Relaxed crystal structures

Ga3Br5 (P4/mmm), relaxed in r2SCAN+rVV10:
{"group": "P4/mmm", "cell": {"a": 5.175, "c": 8.02}, "sites": [["Ga", "1a", 0, 0, 0], ["Ga", "2h", 0.5, 0.5, 0.3431], ["Br", "1c", 0.5, 0.5, 0], ["Br", "4i", 0, 0.5, 0.2755]]}

Ga3Br5 (C2/m), relaxed in r2SCAN+rVV10:
{"group": "C2/m", "cell": {"a": 6.826, "b": 19.796, "c": 7.883, "beta": 107.64}, "sites": [["Ga", "4g", 0, 0.1988, 0], ["Ga", "8j", 0.0385, 0.4029, 0.1591], ["Br", "4i", 0.7468, 0, 0.3123], ["Br", "8j", 0.7591, 0.1881, 0.2895], ["Br", "8j", 0.7496, 0.3997, 0.2633]]}

Ga3Br5 (R3), relaxed in r2SCAN+rVV10:
{"group": "R3", "cell": {"a": 11.238, "c": 14.326}, "sites": [["Ga", "3a", 0, 0, 0.09], ["Ga", "3a", 0, 0, 0.9235], ["Ga", "3a", 0, 0, 0.4694], ["Ga", "9b", 0.6446, 0.0306, 0.0141], ["Br", "9b", 0.8643, 0.0907, 0.152], ["Br", "9b", 0.2289, 0.1096, 0.8622], ["Br", "9b", 0.2235, 0.0745, 0.4183], ["Br", "3a", 0, 0, 0.6343]]}

Ga3Br5 (Cmcm), relaxed in r2SCAN+rVV10:
{"group": "Cmcm", "cell": {"a": 3.775, "b": 12.975, "c": 19.982}, "sites": [["Ga", "4c", 0, 0.6057, 0.25], ["Ga", "8f", 0, 0.5398, 0.1364], ["Br", "4c", 0, 0.2355, 0.25], ["Br", "8f", 0, 0.6453, 0.045], ["Br", "8f", 0, 0.9148, 0.1225]]}

Ga3Br5 (P1), relaxed in r2SCAN+rVV10:
{"group": "P1", "cell": {"a": 7.053, "b": 8.86, "c": 9.082, "alpha": 73.11, "beta": 98.38, "gamma": 74.6}, "sites": [["Ga", "1a", 0, 0, 0], ["Ga", "1a", 0.1435, 0.1159, 0.1752], ["Ga", "1a", 0.7174, 0.931, 0.084], ["Ga", "1a", 0.2313, 0.7462, 0.0045], ["Ga", "1a", 0.9407, 0.1675, 0.7269], ["Ga", "1a", 0.5436, 0.6527, 0.4561], ["Br", "1a", 0.4723, 0.158, 0.1254], ["Br", "1a", 0.9853, 0.3545, 0.2204], ["Br", "1a", 0.4013, 0.5253, 0.2953], ["Br", "1a", 0.8256, 0.7169, 0.3711], ["Br", "1a", 0.3105, 0.8915, 0.4703], ["Br", "1a", 0.7657, 0.0938, 0.5368], ["Br", "1a", 0.2035, 0.2603, 0.6522], ["Br", "1a", 0.6685, 0.4596, 0.714], ["Br", "1a", 0.1794, 0.5836, 0.8559], ["Br", "1a", 0.5614, 0.7825, 0.9424]]}

Ga3Br5 (C2/m), relaxed in r2SCAN+rVV10:
{"group": "C2/m", "cell": {"a": 12.987, "b": 3.776, "c": 20.343, "beta": 101}, "sites": [["Ga", "4i", 0.0484, 0, 0.0576], ["Ga", "4i", 0.0151, 0, 0.1711], ["Ga", "4i", 0.0162, 0, 0.4436], ["Br", "4i", 0.6796, 0, 0.0608], ["Br", "4i", 0.3947, 0, 0.1853], ["Br", "4i", 0.1481, 0, 0.2626], ["Br", "4i", 0.6377, 0, 0.4318], ["Br", "4i", 0.8847, 0, 0.3517]]}

Ga3Br5 (Pmmn), relaxed in r2SCAN+rVV10:
{"group": "Pmmn", "origin": 2, "cell": {"a": 19.952, "b": 3.752, "c": 6.593}, "sites": [["Ga", "2a", 0.25, 0.25, 0.8579], ["Ga", "4f", 0.1361, 0.25, 0.7191], ["Br", "2b", 0.25, 0.75, 0.108], ["Br", "4f", 0.0706, 0.75, 0.8738], ["Br", "4f", 0.1068, 0.25, 0.3831]]}

Ga3Br5 (C2/m), relaxed in r2SCAN+rVV10:
{"group": "C2/m", "cell": {"a": 17.336, "b": 7.319, "c": 8.669, "beta": 111.59}, "sites": [["Ga", "4i", 0.1423, 0, 0.1128], ["Ga", "4i", 0.5112, 0, 0.2666], ["Ga", "4i", 0.1735, 0, 0.6423], ["Br", "4i", 0.0677, 0, 0.3797], ["Br", "4i", 0.3007, 0, 0.6053], ["Br", "8j", 0.1618, 0.2577, 0.7903], ["Br", "4g", 0, 0.2591, 0]]}

Ga3Br5 (Cc), relaxed in r2SCAN+rVV10:
{"group": "Cc", "cell": {"a": 13.305, "b": 6.486, "c": 11.991, "beta": 97.9}, "sites": [["Ga", "4a", 0.972, 0.9466, 0.91], ["Ga", "4a", 0.0103, 0.1436, 0.0819], ["Ga", "4a", 0.2455, 0.8255, 0.8566], ["Br", "4a", 0.0149, 0.1255, 0.7379], ["Br", "4a", 0.0574, 0.6293, 0.9021], ["Br", "4a", 0.8829, 0.3759, 0.1116], ["Br", "4a", 0.7954, 0.8898, 0.8635], ["Br", "4a", 0.1749, 0.2835, 0.1237]]}

Ga3Br5 (P-1), relaxed in r2SCAN+rVV10:
{"group": "P-1", "cell": {"a": 6.771, "b": 10.748, "c": 7.593, "alpha": 84.27, "beta": 94.32, "gamma": 113.45}, "sites": [["Ga", "2i", 0.0988, 0.1902, 0.1411], ["Ga", "2i", 0.8836, 0.8019, 0.1739], ["Ga", "2i", 0.2507, 0.5919, 0.016], ["Br", "2i", 0.164, 0.0007, 0.3104], ["Br", "2i", 0.7843, 0.1939, 0.2493], ["Br", "2i", 0.5462, 0.7894, 0.2576], ["Br", "2i", 0.4033, 0.3759, 0.2491], ["Br", "2i", 0.9556, 0.622, 0.3259]]}

Ga3Br5 (Cm), relaxed in r2SCAN+rVV10:
{"group": "Cm", "cell": {"a": 12.863, "b": 3.772, "c": 10.791, "beta": 107.85}, "sites": [["Ga", "2a", 0, 0, 0], ["Ga", "2a", 0.9908, 0, 0.2212], ["Ga", "2a", 0.8768, 0, 0.7789], ["Br", "2a", 0.6316, 0, 0.003], ["Br", "2a", 0.1436, 0, 0.3978], ["Br", "2a", 0.9291, 0, 0.5951], ["Br", "2a", 0.3733, 0, 0.2528], ["Br", "2a", 0.244, 0, 0.7591]]}

Ga3Br5 (I41/acd), relaxed in r2SCAN+rVV10:
{"group": "I4_1/acd", "origin": 2, "cell": {"a": 12.264, "c": 25.656}, "sites": [["Ga", "16d", 0, 0.25, 0.0579], ["Ga", "32g", 0.1199, 0.1116, 0.0229], ["Br", "16f", 0.106, 0.356, 0.125], ["Br", "32g", 0.108, 0.0779, 0.4631], ["Br", "32g", 0.114, 0.0585, 0.3152]]}

GaBr2 (C2/m), relaxed in r2SCAN+rVV10:
{"group": "C2/m", "cell": {"a": 12.892, "b": 3.772, "c": 7.935, "beta": 104.01}, "sites": [["Ga", "4i", 0.9881, 0, 0.1461], ["Br", "4i", 0.3664, 0, 0.1753], ["Br", "4i", 0.1273, 0, 0.3862]]}
